Relaxed structures: P6222 NbGe2(10-10) on Fd-3m Ge(110)

2 cells of NbGe2(10-10) on 3 of Ge(110), with [0001] along [1-1-2]; the film is strained by +2.4% and −1.1% in the plane and −0.2% along its normal. The learned potential PET-MAD placed the film on the substrate, for up to three pairs of terminations. DFT then relaxed up to 6 Å on each side of the interface, with the rest of the substrate held and the rest of the film rigid, and the same atoms of each slab alone.

The interface (102 Ge, 6 H and 18 Nb atoms), relaxed in r2SCAN+rVV10:
126
Lattice="4.0008 5.658 0 -8.0016 5.658 0 0 0 50.4" pbc="T T F"
H 0.011 1.942 7.693
H -6 5.136 7.69
H -1.999 5.136 7.69
H 2.002 5.136 7.69
H -3.99 7.6 7.693
H 0.011 7.6 7.693
Ge -3.997 2.852 8.935
Ge 0.004 2.852 8.935
Ge -1.997 4.229 8.935
Ge 2.004 4.229 8.935
Ge -3.997 8.509 8.935
Ge -1.997 9.887 8.935
Ge 0.004 1.418 10.906
Ge -5.998 5.659 10.907
Ge -1.997 5.659 10.907
Ge 2.004 5.659 10.907
Ge -3.997 7.076 10.906
Ge 0.004 7.076 10.906
Ge -3.999 2.829 12.909
Ge 0.002 2.829 12.909
Ge -5.999 4.246 12.909
Ge -1.998 4.246 12.909
Ge 2.003 4.246 12.909
Ge -3.999 8.487 12.909
Ge 0 1.415 14.91
Ge -6.001 5.658 14.91
Ge -2 5.658 14.91
Ge 2 5.658 14.91
Ge -4.001 7.072 14.91
Ge 0 7.072 14.91
Ge -4.001 2.829 16.91
Ge 0 2.829 16.91
Ge -6.001 4.244 16.91
Ge -2 4.244 16.91
Ge 2 4.244 16.91
Ge -4.001 8.487 16.91
Ge 0 1.415 18.91
Ge -6.001 5.658 18.91
Ge -2 5.658 18.91
Ge 2 5.658 18.91
Ge -4.001 7.072 18.91
Ge 0 7.072 18.91
Ge -4.001 2.829 20.911
Ge 0 2.829 20.911
Ge -6.001 4.244 20.911
Ge -2 4.244 20.911
Ge 2 4.244 20.911
Ge -4.001 8.487 20.911
Ge 0 1.415 22.911
Ge -6.001 5.658 22.911
Ge -2 5.658 22.911
Ge 2 5.658 22.911
Ge -4.001 7.072 22.911
Ge 0 7.072 22.911
Ge -1.981 9.844 24.827
Ge -3.979 2.813 24.928
Ge -0.01 2.822 24.915
Ge 2.004 4.218 24.893
Ge -3.99 8.457 24.936
Ge -1.995 4.268 24.959
Ge -5.965 5.686 26.71
Ge -0.026 1.329 26.863
Ge 1.946 5.618 26.876
Ge -1.943 5.618 27.049
Ge -3.947 7.048 26.967
Ge 0.008 7.121 26.973
Ge -6.012 4.397 28.715
Ge 0.078 2.68 28.878
Ge -4.102 8.603 28.873
Ge 1.897 4.4 29.013
Ge -1.903 4.146 29.104
Ge 0.133 8.18 29.243
Nb 1.715 6.343 30.853
Nb -2.082 9.14 30.97
Ge -0.581 5.083 31.192
Ge -4.358 7.766 31.234
Ge 0.024 1.936 31.309
Ge -3.94 4.955 31.398
Ge -4.162 10.604 31.843
Ge -0.154 7.744 32.067
Nb -1.846 3.312 32.85
Nb 1.449 3.782 32.791
Nb -5.915 6.215 32.825
Nb -2.499 6.626 32.868
Ge 1.807 6.352 33.589
Ge -2.201 9.249 33.667
Ge 0.094 1.912 34.241
Ge -3.894 4.735 34.213
Ge -0.492 5.199 34.209
Ge -4.512 8.041 34.209
Nb -0.197 7.793 34.988
Nb -4.202 10.628 34.955
Ge -1.843 3.327 35.637
Ge 1.441 3.784 35.621
Ge -5.84 6.169 35.634
Ge -2.558 6.622 35.65
Ge 1.801 6.387 36.344
Ge -2.2 9.216 36.344
Nb 0.136 1.911 37.095
Nb -3.865 4.74 37.095
Nb -0.533 5.204 37.092
Nb -4.533 8.033 37.092
Ge -0.2 7.8 37.873
Ge -4.201 10.629 37.873
Ge -1.899 3.339 38.539
Ge 1.493 3.78 38.533
Ge -5.899 6.168 38.539
Ge -2.507 6.609 38.533
Nb 1.803 6.386 39.179
Nb -2.198 9.215 39.179
Ge 0.147 1.891 39.94
Ge -3.854 4.72 39.94
Ge -0.55 5.231 39.941
Ge -4.551 8.06 39.941
Ge -0.204 7.805 40.772
Ge -4.205 10.634 40.772
Nb -1.845 3.284 41.327
Nb 1.441 3.834 41.325
Nb -5.846 6.113 41.327
Nb -2.559 6.663 41.325
Ge 1.795 6.389 42.062
Ge -2.206 9.217 42.062
Ge 0.237 1.725 42.685
Ge -3.764 4.554 42.685
Ge -0.642 5.399 42.692
Ge -4.643 8.228 42.692

The strained slab of P6222 NbGe2(10-10) alone (36 Ge and 18 Nb atoms), relaxed in r2SCAN+rVV10:
54
Lattice="4.0008 5.658 0 -8.0016 5.658 0 0 0 25.6" pbc="T T F"
Nb 1.833 6.309 6.968
Nb -2.168 9.138 6.968
Ge 0.04 2.004 7.215
Ge -3.961 4.832 7.216
Ge -0.373 4.952 7.213
Ge -4.374 7.781 7.213
Ge -0.168 7.722 7.989
Ge -4.169 10.551 7.989
Nb -1.87 3.267 8.745
Nb 1.535 3.692 8.746
Nb -5.871 6.096 8.745
Nb -2.466 6.521 8.746
Ge 1.833 6.309 9.594
Ge -2.168 9.137 9.594
Ge 0.121 1.846 10.138
Ge -3.88 4.675 10.138
Ge -0.457 5.112 10.137
Ge -4.458 7.941 10.137
Nb -0.168 7.723 10.906
Nb -4.169 10.552 10.906
Ge -1.816 3.259 11.585
Ge 1.48 3.699 11.584
Ge -5.817 6.088 11.585
Ge -2.521 6.528 11.583
Ge 1.832 6.309 12.294
Ge -2.169 9.138 12.294
Nb 0.166 1.833 13.044
Nb -3.834 4.662 13.044
Nb -0.502 5.126 13.041
Nb -4.503 7.955 13.041
Ge -0.169 7.722 13.822
Ge -4.17 10.551 13.822
Ge -1.868 3.261 14.489
Ge 1.524 3.702 14.482
Ge -5.869 6.09 14.489
Ge -2.477 6.531 14.482
Nb 1.834 6.307 15.128
Nb -2.167 9.136 15.128
Ge 0.178 1.812 15.889
Ge -3.823 4.641 15.889
Ge -0.52 5.153 15.891
Ge -4.52 7.982 15.891
Ge -0.173 7.727 16.721
Ge -4.174 10.556 16.721
Nb -1.814 3.205 17.276
Nb 1.472 3.756 17.275
Nb -5.815 6.034 17.276
Nb -2.529 6.585 17.275
Ge 1.826 6.31 18.012
Ge -2.175 9.139 18.012
Ge 0.268 1.647 18.634
Ge -3.733 4.476 18.634
Ge -0.612 5.321 18.642
Ge -4.612 8.15 18.642

The interface (102 Ge, 6 H and 18 Nb atoms), relaxed in r2SCAN+rVV10:
126
Lattice="4.0008 5.658 0 -8.0016 5.658 0 0 0 48" pbc="T T F"
H 0.011 1.942 6.521
H -6 5.136 6.518
H -1.999 5.136 6.518
H 2.002 5.136 6.518
H -3.99 7.6 6.521
H 0.011 7.6 6.521
Ge -3.997 2.852 7.763
Ge 0.004 2.852 7.763
Ge -1.997 4.229 7.763
Ge 2.004 4.229 7.763
Ge -3.997 8.509 7.763
Ge -1.997 9.887 7.763
Ge 0.004 1.418 9.734
Ge -5.998 5.659 9.735
Ge -1.997 5.659 9.735
Ge 2.004 5.659 9.735
Ge -3.997 7.076 9.734
Ge 0.004 7.076 9.734
Ge -3.999 2.829 11.737
Ge 0.002 2.829 11.737
Ge -5.999 4.246 11.737
Ge -1.998 4.246 11.737
Ge 2.003 4.246 11.737
Ge -3.999 8.487 11.737
Ge 0 1.415 13.738
Ge -6.001 5.658 13.738
Ge -2 5.658 13.738
Ge 2 5.658 13.738
Ge -4.001 7.072 13.738
Ge 0 7.072 13.738
Ge -4.001 2.829 15.738
Ge 0 2.829 15.738
Ge -6.001 4.244 15.738
Ge -2 4.244 15.738
Ge 2 4.244 15.738
Ge -4.001 8.487 15.738
Ge 0 1.415 17.738
Ge -6.001 5.658 17.738
Ge -2 5.658 17.738
Ge 2 5.658 17.738
Ge -4.001 7.072 17.738
Ge 0 7.072 17.738
Ge -4.001 2.829 19.739
Ge 0 2.829 19.739
Ge -6.001 4.244 19.739
Ge -2 4.244 19.739
Ge 2 4.244 19.739
Ge -4.001 8.487 19.739
Ge 0 1.415 21.739
Ge -6.001 5.658 21.739
Ge -2 5.658 21.739
Ge 2 5.658 21.739
Ge -4.001 7.072 21.739
Ge 0 7.072 21.739
Ge -2.009 4.23 23.716
Ge 2 4.254 23.728
Ge -4.018 8.479 23.738
Ge -2.01 9.869 23.678
Ge 0.003 2.821 23.797
Ge -0.01 8.469 23.773
Ge -6.017 5.681 25.591
Ge -2.048 5.65 25.683
Ge 2.015 5.709 25.689
Ge -0.045 7.023 25.773
Ge -4.038 7.079 25.752
Ge 0.028 1.472 25.887
Ge -1.977 4.009 27.462
Ge -5.938 4.202 27.504
Ge 1.962 4.393 27.709
Ge -4.064 8.593 27.693
Ge 0.051 8.258 27.937
Ge 0.086 2.745 28.105
Ge -6.206 6.028 29.313
Ge 2.434 5.993 29.634
Ge -2.414 4.529 29.768
Ge -1.66 9.198 30.012
Ge -3.992 7.833 30.096
Ge -0.009 5.206 30.545
Nb -0.523 2.6 31.047
Nb 0.452 7.811 30.972
Nb -3.703 10.6 31.244
Nb -4.305 5.461 31.306
Ge 1.945 3.733 31.729
Ge -1.943 6.641 31.919
Ge -6.4 6.885 32.466
Ge -2.366 4.025 32.597
Ge 2.318 6.325 32.567
Ge -1.686 9.207 32.663
Nb -4.027 7.998 33.262
Nb -0.015 5.197 33.358
Ge -0.328 2.564 33.937
Ge -4.335 5.434 34.013
Ge 0.309 7.808 33.97
Ge -3.709 10.646 33.97
Ge 1.994 3.767 34.643
Ge -2.018 6.606 34.682
Nb -2.349 4.01 35.411
Nb 2.326 6.371 35.414
Nb -6.35 6.838 35.411
Nb -1.675 9.2 35.414
Ge -0.011 5.191 36.16
Ge -4.012 8.02 36.16
Ge -0.379 2.599 36.864
Ge -4.38 5.428 36.864
Ge 0.359 7.779 36.87
Ge -3.642 10.608 36.87
Nb 1.988 3.777 37.526
Nb -2.013 6.606 37.526
Ge -2.332 4.024 38.313
Ge 2.313 6.353 38.319
Ge -6.333 6.853 38.313
Ge -1.688 9.182 38.319
Ge -0.012 5.189 38.855
Ge -4.013 8.018 38.855
Nb -0.337 2.607 39.663
Nb -4.338 5.436 39.663
Nb 0.319 7.777 39.669
Nb -3.682 10.606 39.669
Ge 1.991 3.77 40.554
Ge -2.01 6.599 40.554
Ge -2.238 3.811 41.248
Ge -6.239 6.64 41.248
Ge 2.228 6.564 41.243
Ge -1.773 9.393 41.243
Nb -0.009 5.189 41.498
Nb -4.01 8.018 41.498

The strained slab of P6222 NbGe2(10-10) alone (36 Ge and 18 Nb atoms), relaxed in r2SCAN+rVV10:
54
Lattice="4.0008 5.658 0 -8.0016 5.658 0 0 0 25.6" pbc="T T F"
Ge 2.376 6.252 6.949
Ge -1.625 9.081 6.949
Ge -2.48 4.209 6.952
Ge -6.481 7.038 6.952
Ge -0.05 5.229 7.569
Ge -4.051 8.058 7.569
Nb -0.428 2.679 8.307
Nb -4.428 5.508 8.307
Nb 0.321 7.779 8.308
Nb -3.68 10.608 8.308
Ge 1.948 3.814 9.016
Ge -2.053 6.643 9.016
Ge -2.401 4.089 9.685
Ge 2.294 6.367 9.684
Ge -6.401 6.918 9.685
Ge -1.707 9.196 9.684
Nb -0.053 5.228 10.475
Nb -4.054 8.057 10.475
Ge -0.37 2.613 11.094
Ge -4.371 5.442 11.094
Ge 0.262 7.843 11.096
Ge -3.739 10.672 11.096
Ge 1.947 3.814 11.811
Ge -2.054 6.643 11.811
Nb -2.391 4.048 12.549
Nb -6.392 6.877 12.549
Nb 2.284 6.409 12.552
Nb -1.717 9.238 12.552
Ge -0.053 5.229 13.299
Ge -4.054 8.058 13.299
Ge -0.421 2.637 14.003
Ge -4.422 5.466 14.003
Ge 0.317 7.817 14.009
Ge -3.684 10.646 14.009
Nb 1.946 3.815 14.665
Nb -2.055 6.644 14.665
Ge -2.374 4.062 15.452
Ge 2.271 6.391 15.458
Ge -6.375 6.891 15.452
Ge -1.73 9.22 15.458
Ge -0.054 5.228 15.994
Ge -4.055 8.057 15.994
Nb -0.379 2.645 16.802
Nb -4.38 5.474 16.802
Nb 0.277 7.816 16.808
Nb -3.724 10.645 16.808
Ge 1.949 3.809 17.692
Ge -2.051 6.638 17.692
Ge -2.28 3.849 18.387
Ge 2.186 6.602 18.381
Ge -6.281 6.678 18.387
Ge -1.815 9.431 18.381
Nb -0.051 5.227 18.637
Nb -4.052 8.056 18.637
